Relaxed structures from a DFT study of Hg on Sn's site in SnO2 (P42/mnm)

They can include metastable forms, forms that only their symmetry keeps from distorting, and reference structures, such as a clean host or a free molecule. Many lattices were held, and may come from another functional. Learned potentials proposed many of the starting structures, and made any amorphous part.

A supercell with the defect (1 Hg, 80 O and 39 Sn atoms, charge -2), relaxed in r2SCAN:
120
Lattice="9.5191 -4.7596 -6.4013 -4.7596 -9.5191 6.4013 -9.5191 4.7596 -6.4013" pbc="T T T"
O 0.992 -0.991 -10.991
O 1.511 -3.366 -9.574
O -1.48 -1.473 -9.588
Sn 0 0 -9.591
O -3.378 1.501 -9.575
O -3.831 -5.662 -8.016
O -0.91 -3.82 -8.006
O 3.833 -3.843 -7.984
Sn -2.386 -2.383 -8.004
Sn 2.39 -2.374 -8.001
O -3.849 -0.927 -8
O 0.932 -0.927 -7.975
O -5.707 0.912 -7.992
O -3.189 -7.957 -6.401
O -1.405 -6.159 -6.401
O 3.308 -6.218 -6.401
Sn -4.759 -4.779 -6.401
Sn 4.78 -4.769 -6.401
Hg 9.516 -4.758 -6.401
Sn 0.02 -4.738 -6.401
O -3.31 -3.31 -6.401
O 1.47 -3.3 -6.401
O 6.21 -3.299 -6.401
O -6.214 -1.46 -6.401
O -1.466 -1.458 -6.402
Sn -4.769 0 -6.401
Sn 0 0 -6.401
O -8.062 1.456 -6.401
O -3.322 1.456 -6.401
O -0.898 -8.584 -4.782
O 3.821 -8.594 -4.802
Sn 7.119 -7.159 -4.802
Sn -7.137 -7.146 -4.787
Sn -2.36 -7.12 -4.802
Sn 2.38 -7.139 -4.803
O -3.831 -5.662 -4.786
O 0.938 -5.684 -4.802
O 5.657 -5.696 -4.782
O -5.688 -3.831 -4.809
O -0.91 -3.82 -4.797
O 3.833 -3.843 -4.818
Sn -7.139 -2.38 -4.802
Sn -2.386 -2.383 -4.799
Sn 2.39 -2.374 -4.801
O -8.591 -0.928 -4.808
O -3.849 -0.927 -4.803
O 0.932 -0.927 -4.828
O -5.707 0.912 -4.811
Sn -7.142 2.387 -4.788
O -5.751 -8.527 -4.589
O -1.382 -11.02 -3.174
Sn 0.017 -9.531 -3.199
Sn 4.743 -9.523 -3.204
O 1.458 -8.062 -3.197
O 6.196 -8.076 -3.198
O -3.28 -8.046 -3.186
O -6.271 -6.152 -3.172
O -1.436 -6.203 -3.199
O 3.301 -6.217 -3.198
Sn -9.503 -4.771 -3.202
Sn -4.776 -4.763 -3.198
Sn 0.017 -4.756 -3.204
Sn 4.743 -4.748 -3.199
O 1.511 -3.367 -3.229
O -8.061 -3.302 -3.204
O -3.323 -3.316 -3.203
O -6.217 -1.457 -3.204
O -1.479 -1.474 -3.216
O -10.955 -1.443 -3.203
Sn -9.502 0.004 -3.197
Sn -4.776 0.012 -3.202
Sn 0 0 -3.212
O -3.379 1.501 -3.227
O 0.992 -0.991 -1.811
Sn 2.382 -11.906 -1.614
O 0.947 -10.431 -1.59
O -5.691 -8.592 -1.574
O -0.911 -8.592 -1.599
O 3.831 -8.591 -1.593
Sn -7.15 -7.145 -1.6
Sn -2.373 -7.136 -1.603
Sn 2.38 -7.139 -1.599
O -8.592 -5.676 -1.583
O -3.849 -5.699 -1.605
O 0.928 -5.688 -1.593
O -0.929 -3.857 -1.615
O -10.417 -3.824 -1.62
O -5.698 -3.835 -1.599
Sn -11.879 -2.36 -1.6
Sn -7.14 -2.38 -1.598
Sn -2.4 -2.4 -1.6
Sn 2.377 -2.372 -1.614
O -8.581 -0.925 -1.599
O -3.862 -0.936 -1.62
O -1.437 -10.975 0
O 3.302 -10.976 0
Sn 0.009 -9.519 0
O -3.294 -8.061 0
O 1.454 -8.059 0
O -10.97 -6.22 0
O -6.23 -6.219 0
O -1.45 -6.209 0
Sn -9.54 -4.75 0
Sn -4.78 -4.781 0
Sn 0 -4.74 0
O -3.355 -3.36 0
O -8.068 -3.302 0
O -1.571 -1.564 0
O 0.947 -10.431 1.59
O -5.691 -8.593 1.574
O -0.911 -8.592 1.599
Sn -7.15 -7.145 1.6
Sn -2.373 -7.136 1.603
O -8.592 -5.676 1.583
O -3.85 -5.699 1.605
O -0.929 -3.857 1.615
O -1.382 -11.02 3.174
O -3.28 -8.045 3.186
O -6.271 -6.153 3.172
O -5.753 -8.528 4.588
